Relaxed point defects in InO (I4/mmm)

Each is one defect in a periodic cell, named by the atoms that it adds and removes. Nearby atoms may have rearranged, and its site needn't be the most stable one. Unless it was free, the lattice is the bulk crystal's, which may come from another functional.

One interstitial H atom (HIn16O16), relaxed in r2SCAN with the lattice free:
33
Lattice="-8.1238 -0.0001 -0.0001 0.0001 -7.6066 0.0175 -0.0001 -0.0206 9.6427" pbc="T T T"
H -2.028 -6.552 0.984
In -7.933 -0.028 1.369
In -4.246 -0.028 1.369
In -8.116 -3.81 1.466
In -4.063 -3.81 1.466
O -2.028 -7.224 1.684
O -2.028 -3.882 2.416
O -6.09 -3.751 2.376
O -8.071 -5.741 2.527
O -4.108 -5.741 2.527
O -3.952 -1.843 2.519
O -0.103 -1.843 2.519
O -6.09 -0.054 2.467
In -2.028 -5.759 3.442
In -6.09 -5.678 3.482
In -2.028 -2.044 3.518
In -6.09 -1.928 3.5
In -2.028 -5.776 6.303
In -6.09 -5.726 6.268
In -6.09 -1.997 6.286
In -2.028 -1.966 6.341
O -8.118 -5.756 7.172
O -4.061 -5.756 7.173
O -8.115 -1.972 7.19
O -4.065 -1.972 7.19
O -6.09 -0.052 7.252
O -6.09 -3.864 7.405
O -2.028 -3.876 7.391
O -2.028 -0.055 7.391
In -8.072 -0.052 8.214
In -4.108 -0.052 8.214
In -4.056 -3.869 8.284
In 0.001 -3.869 8.284
